Relaxed point defects in B (R-3m)

Each is one defect in a periodic cell, named by the atoms that it adds and removes. Nearby atoms may have rearranged, and its site needn't be the most stable one. Unless it was free, the lattice is the bulk crystal's, which may come from another functional.

One B vacancy (B227, charge -3), relaxed in r2SCAN:
227
Lattice="0 0 -12.5141 7.3478 9.8986 4.1714 12.2464 -1.4141 -4.1714" pbc="T T T"
B 11.383 -0.933 -15.348
B 5.787 -0.505 -13.878
B 8.947 -0.499 -13.889
B 10.692 -0.516 -13.893
B 9.835 1.012 -13.882
B 3.409 0.75 -12.84
B 6.323 0.839 -12.821
B 8.373 0.839 -12.835
B 11.253 0.827 -12.818
B 13.245 0.826 -12.819
B 7.347 2.563 -12.817
B 12.246 2.591 -12.833
B 13.682 5.092 -12.809
B 15.706 5.057 -12.823
B 8.363 -0.823 -12.223
B 11.244 -0.835 -12.214
B 4.849 1.654 -12.226
B 9.811 1.663 -12.217
B 8.789 3.405 -12.215
B 10.802 3.417 -12.221
B 13.685 3.421 -12.219
B 15.704 3.395 -12.214
B 17.135 5.915 -12.22
B 18.15 7.693 -12.187
B 9.799 -1.004 -11.156
B 0.867 0.479 -11.177
B 4.016 0.482 -11.169
B 5.757 0.508 -11.161
B 8.934 0.506 -11.162
B 10.675 0.505 -11.155
B 7.347 3.23 -11.156
B 12.244 3.239 -11.164
B 6.47 4.732 -11.157
B 8.212 4.742 -11.159
B 11.371 4.745 -11.152
B 13.112 4.749 -11.15
B 16.273 4.735 -11.162
B 14.692 7.467 -11.156
B 1.559 0.896 -9.723
B 3.304 0.915 -9.719
B 6.475 0.913 -9.707
B 8.221 0.91 -9.708
B 11.377 0.913 -9.699
B 13.117 0.914 -9.699
B 2.417 2.425 -9.711
B 7.353 2.418 -9.698
B 12.247 2.422 -9.71
B 4.031 5.133 -9.706
B 5.771 5.146 -9.7
B 10.664 5.148 -9.699
B 15.568 5.149 -9.707
B 8.923 5.155 -9.706
B 13.825 5.153 -9.698
B 9.798 6.659 -9.704
B 14.699 6.658 -9.702
B 11.401 9.351 -9.703
B 7.352 -0.252 -8.653
B 2.445 -0.245 -8.652
B 3.879 2.247 -8.66
B 8.351 6.509 -8.653
B 16.147 6.489 -8.653
B 7.349 8.256 -8.658
B 12.247 -0.236 -8.633
B 5.911 2.246 -8.639
B 8.796 2.24 -8.643
B 10.806 2.253 -8.648
B 13.688 2.253 -8.647
B 4.904 3.981 -8.644
B 9.79 3.992 -8.646
B 14.701 3.99 -8.646
B 6.342 6.502 -8.649
B 11.238 6.48 -8.645
B 13.26 6.49 -8.642
B 12.282 8.215 -8.646
B 17.152 8.243 -8.649
B 3.884 0.586 -8.052
B 12.246 3.088 -8.051
B 1.005 0.577 -8.045
B 5.912 0.579 -8.041
B 8.802 0.572 -8.044
B 10.811 0.597 -8.027
B 13.683 0.597 -8.026
B 2.441 3.075 -8.044
B 7.359 3.071 -8.03
B 6.344 4.827 -8.039
B 8.349 4.833 -8.045
B 11.233 4.817 -8.037
B 13.259 4.825 -8.036
B 16.146 4.822 -8.045
B 9.804 7.336 -8.046
B 14.706 7.321 -8.042
B 10.818 9.015 -8.046
B 8.794 9.105 -8.012
B 13.704 9.072 -8.04
B 2.447 0.407 -6.986
B 7.362 0.394 -6.985
B 12.247 0.415 -6.963
B 1.575 1.916 -6.984
B 3.317 1.916 -6.989
B 6.493 1.905 -6.977
B 8.243 1.901 -6.972
B 11.383 1.946 -6.978
B 13.11 1.947 -6.978
B 4.901 4.645 -6.982
B 9.783 4.654 -6.986
B 14.712 4.652 -6.985
B 5.764 6.161 -6.989
B 8.922 6.166 -6.99
B 10.664 6.158 -6.987
B 13.837 6.159 -6.981
B 15.58 6.16 -6.989
B 7.348 8.883 -6.987
B 12.259 8.886 -6.988
B 7.38 -0.429 -5.533
B 12.249 -0.396 -5.508
B 4.032 2.317 -5.536
B 5.777 2.313 -5.526
B 8.982 2.29 -5.516
B 10.719 2.38 -5.507
B 13.775 2.377 -5.507
B 4.907 3.824 -5.527
B 9.773 3.845 -5.532
B 14.722 3.842 -5.532
B 6.467 6.564 -5.533
B 8.209 6.561 -5.534
B 11.377 6.58 -5.538
B 13.12 6.578 -5.532
B 16.287 6.564 -5.534
B 18.025 6.573 -5.53
B 7.345 8.069 -5.537
B 12.253 8.086 -5.532
B 17.148 8.077 -5.529
B 8.846 -0.668 -4.495
B 5.934 -0.575 -4.475
B 10.773 -0.559 -4.473
B 4.899 1.149 -4.478
B 3.459 3.649 -4.475
B 6.354 3.642 -4.464
B 8.351 3.619 -4.473
B 11.198 3.761 -4.466
B 13.295 3.76 -4.469
B 7.33 5.401 -4.476
B 12.245 5.414 -4.48
B 17.166 5.405 -4.478
B 5.905 7.901 -4.479
B 8.783 7.887 -4.476
B 10.8 7.916 -4.484
B 13.69 7.911 -4.473
B 15.706 7.888 -4.473
B 18.589 7.91 -4.468
B 10.016 1.142 -4.443
B 2.451 0.248 -3.863
B 7.404 0.239 -3.88
B 8.443 1.943 -3.874
B 3.45 1.983 -3.874
B 6.345 1.971 -3.863
B 4.899 4.472 -3.86
B 9.741 4.526 -3.867
B 14.751 4.526 -3.868
B 5.894 6.237 -3.869
B 8.775 6.22 -3.87
B 10.805 6.248 -3.878
B 13.683 6.244 -3.869
B 15.718 6.219 -3.875
B 7.347 8.725 -3.875
B 12.244 8.748 -3.874
B 17.142 8.728 -3.862
B 11.379 2.127 -3.839
B 13.115 2.126 -3.84
B 8.24 -0.935 -2.825
B 4.888 1.801 -2.815
B 9.883 1.839 -2.818
B 14.61 1.838 -2.818
B 4.01 3.309 -2.801
B 5.76 3.308 -2.806
B 8.926 3.308 -2.814
B 15.565 3.308 -2.814
B 10.658 3.4 -2.821
B 13.834 3.399 -2.822
B 7.333 6.059 -2.813
B 12.24 6.081 -2.814
B 17.158 6.057 -2.816
B 6.476 7.572 -2.814
B 8.216 7.564 -2.813
B 11.37 7.584 -2.82
B 13.111 7.585 -2.814
B 16.273 7.551 -2.812
B 18.021 7.578 -2.802
B 4.876 0.983 -1.362
B 6.468 3.721 -1.355
B 8.21 3.724 -1.365
B 11.371 3.773 -1.364
B 13.118 3.776 -1.364
B 7.335 5.234 -1.363
B 17.145 5.235 -1.364
B 12.241 5.275 -1.351
B 15.55 7.935 -1.359
B 8.925 7.982 -1.362
B 10.666 7.986 -1.362
B 13.819 7.981 -1.36
B 18.724 8.016 -1.357
B 9.796 9.493 -1.358
B 3.266 3.702 -1.345
B 1.477 0.854 -0.3
B 2.234 2.554 -0.272
B 3.894 5.032 -0.302
B 5.884 5.058 -0.305
B 8.779 5.068 -0.309
B 10.8 5.085 -0.298
B 9.793 6.82 -0.307
B 14.667 6.799 -0.302
B 8.357 9.322 -0.3
B 11.239 9.316 -0.302
B 3.802 3.358 0.299
B 5.895 3.387 0.305
B 7.334 5.897 0.297
B 12.239 5.918 0.316
B 16.131 7.597 0.299
B 6.352 7.66 0.307
B 8.353 7.658 0.304
B 11.238 7.65 0.301
B 13.251 7.66 0.306
B 9.792 7.476 1.356
B 8.925 8.992 1.368
B 10.672 8.974 1.36
B 13.849 8.99 1.355
B 8.223 9.429 2.814

One B vacancy (B227, charge -2, atomic moments summing to 0.6 μB), relaxed in r2SCAN:
227
Lattice="0 0 -12.5141 7.3478 9.8986 4.1714 12.2464 -1.4141 -4.1714" pbc="T T T"
B 11.384 -0.935 -15.374
B 5.782 -0.501 -13.877
B 8.955 -0.5 -13.896
B 10.706 -0.491 -13.903
B 9.832 1.016 -13.882
B 3.438 0.812 -12.828
B 6.337 0.838 -12.82
B 8.375 0.836 -12.835
B 11.259 0.835 -12.82
B 13.251 0.825 -12.819
B 7.355 2.567 -12.818
B 12.247 2.591 -12.832
B 13.684 5.089 -12.811
B 15.705 5.057 -12.821
B 8.371 -0.828 -12.23
B 11.252 -0.831 -12.216
B 4.88 1.667 -12.217
B 9.813 1.664 -12.216
B 8.794 3.407 -12.215
B 10.805 3.417 -12.218
B 13.687 3.419 -12.218
B 15.705 3.395 -12.211
B 17.14 5.905 -12.219
B 18.136 7.661 -12.221
B 9.805 -1.005 -11.162
B 0.912 0.448 -11.172
B 4.027 0.5 -11.162
B 5.769 0.506 -11.158
B 8.937 0.503 -11.165
B 10.679 0.503 -11.154
B 7.353 3.23 -11.156
B 12.246 3.238 -11.161
B 6.475 4.732 -11.157
B 8.217 4.742 -11.159
B 11.374 4.746 -11.152
B 13.114 4.748 -11.151
B 16.274 4.735 -11.16
B 14.686 7.468 -11.156
B 1.571 0.894 -9.711
B 3.316 0.919 -9.71
B 6.482 0.911 -9.705
B 8.226 0.907 -9.708
B 11.379 0.912 -9.694
B 13.119 0.911 -9.692
B 2.428 2.425 -9.705
B 7.358 2.417 -9.699
B 12.251 2.421 -9.706
B 4.031 5.134 -9.703
B 5.771 5.143 -9.702
B 8.926 5.15 -9.706
B 10.667 5.153 -9.7
B 13.825 5.152 -9.699
B 15.567 5.15 -9.707
B 9.796 6.658 -9.705
B 14.696 6.659 -9.703
B 11.39 9.379 -9.703
B 7.355 -0.254 -8.652
B 3.884 2.249 -8.651
B 6.34 6.491 -8.651
B 8.352 6.493 -8.655
B 16.143 6.489 -8.654
B 7.341 8.235 -8.661
B 17.164 8.242 -8.66
B 2.453 -0.247 -8.647
B 12.246 -0.241 -8.623
B 5.917 2.246 -8.64
B 8.801 2.239 -8.644
B 13.692 2.248 -8.642
B 10.81 2.254 -8.645
B 4.905 3.979 -8.644
B 9.798 3.991 -8.647
B 14.701 3.99 -8.646
B 11.238 6.489 -8.646
B 13.257 6.49 -8.644
B 12.265 8.229 -8.648
B 1.013 0.576 -8.039
B 3.892 0.587 -8.044
B 5.915 0.58 -8.039
B 8.803 0.571 -8.042
B 10.81 0.597 -8.022
B 13.684 0.59 -8.018
B 2.444 3.076 -8.039
B 7.363 3.07 -8.031
B 12.252 3.086 -8.045
B 6.344 4.821 -8.039
B 8.354 4.823 -8.045
B 11.237 4.826 -8.036
B 13.259 4.825 -8.036
B 16.145 4.824 -8.045
B 9.795 7.326 -8.047
B 14.704 7.324 -8.043
B 8.796 9.038 -8.028
B 10.809 9.051 -8.046
B 13.7 9.07 -8.042
B 2.452 0.409 -6.982
B 7.363 0.395 -6.985
B 1.579 1.914 -6.979
B 3.321 1.917 -6.984
B 6.496 1.907 -6.977
B 8.245 1.901 -6.972
B 11.385 1.948 -6.977
B 13.117 1.938 -6.974
B 4.903 4.643 -6.981
B 9.788 4.652 -6.985
B 14.71 4.651 -6.985
B 5.767 6.158 -6.989
B 8.921 6.159 -6.99
B 10.663 6.162 -6.985
B 13.834 6.16 -6.982
B 15.577 6.162 -6.99
B 7.36 8.885 -6.994
B 12.253 8.893 -6.988
B 12.24 0.422 -6.943
B 7.373 -0.429 -5.535
B 12.194 -0.412 -5.485
B 4.035 2.319 -5.532
B 5.78 2.316 -5.527
B 8.982 2.291 -5.518
B 10.721 2.373 -5.506
B 13.793 2.357 -5.509
B 4.909 3.826 -5.526
B 9.78 3.842 -5.532
B 14.721 3.839 -5.531
B 6.469 6.569 -5.534
B 8.21 6.567 -5.536
B 11.376 6.581 -5.536
B 13.118 6.578 -5.533
B 16.285 6.565 -5.538
B 18.024 6.571 -5.533
B 7.341 8.076 -5.534
B 12.251 8.087 -5.533
B 17.15 8.077 -5.534
B 8.827 -0.666 -4.499
B 5.93 -0.574 -4.476
B 10.721 -0.599 -4.496
B 4.904 1.153 -4.476
B 6.357 3.648 -4.468
B 8.357 3.623 -4.475
B 3.463 3.652 -4.473
B 13.294 3.735 -4.471
B 11.212 3.752 -4.468
B 7.333 5.404 -4.478
B 12.245 5.412 -4.481
B 17.161 5.402 -4.484
B 5.904 7.906 -4.479
B 8.788 7.893 -4.476
B 10.803 7.917 -4.481
B 13.69 7.91 -4.475
B 15.705 7.89 -4.478
B 18.588 7.907 -4.471
B 9.994 1.149 -4.445
B 7.399 0.241 -3.882
B 2.45 0.255 -3.864
B 8.438 1.948 -3.874
B 3.458 1.987 -3.869
B 6.351 1.977 -3.865
B 4.904 4.478 -3.861
B 9.752 4.521 -3.869
B 14.745 4.518 -3.868
B 5.896 6.24 -3.87
B 8.78 6.224 -3.872
B 10.805 6.249 -3.876
B 13.684 6.244 -3.871
B 15.713 6.22 -3.88
B 7.351 8.731 -3.872
B 12.247 8.746 -3.872
B 17.141 8.726 -3.864
B 11.384 2.113 -3.839
B 13.131 2.092 -3.841
B 8.236 -0.934 -2.826
B 4.899 1.81 -2.814
B 9.881 1.838 -2.818
B 14.627 1.835 -2.812
B 4.021 3.315 -2.801
B 5.77 3.316 -2.809
B 8.931 3.312 -2.816
B 15.568 3.312 -2.812
B 10.665 3.393 -2.822
B 13.836 3.385 -2.82
B 7.337 6.061 -2.815
B 12.242 6.078 -2.814
B 17.152 6.051 -2.82
B 16.271 7.549 -2.816
B 6.478 7.574 -2.816
B 8.218 7.567 -2.813
B 11.372 7.583 -2.817
B 13.111 7.582 -2.815
B 18.018 7.565 -2.812
B 4.891 0.997 -1.36
B 6.475 3.725 -1.357
B 8.217 3.728 -1.365
B 11.372 3.77 -1.363
B 13.119 3.771 -1.365
B 7.341 5.237 -1.363
B 17.143 5.233 -1.366
B 12.242 5.272 -1.352
B 15.544 7.935 -1.363
B 8.924 7.984 -1.359
B 10.666 7.988 -1.359
B 13.814 7.979 -1.36
B 18.713 7.978 -1.361
B 9.796 9.494 -1.357
B 3.284 3.711 -1.347
B 2.308 2.55 -0.269
B 3.899 5.042 -0.303
B 5.892 5.059 -0.305
B 8.785 5.072 -0.308
B 10.802 5.085 -0.297
B 9.793 6.825 -0.301
B 14.663 6.798 -0.302
B 8.355 9.326 -0.3
B 11.239 9.32 -0.301
B 1.451 0.822 -0.245
B 3.825 3.371 0.305
B 5.904 3.39 0.305
B 7.338 5.898 0.298
B 12.241 5.916 0.316
B 16.119 7.602 0.298
B 6.349 7.653 0.302
B 8.352 7.662 0.307
B 11.237 7.656 0.306
B 13.246 7.661 0.306
B 9.789 7.486 1.362
B 8.924 9.007 1.369
B 10.669 8.988 1.361
B 13.844 8.991 1.356
B 8.221 9.435 2.826
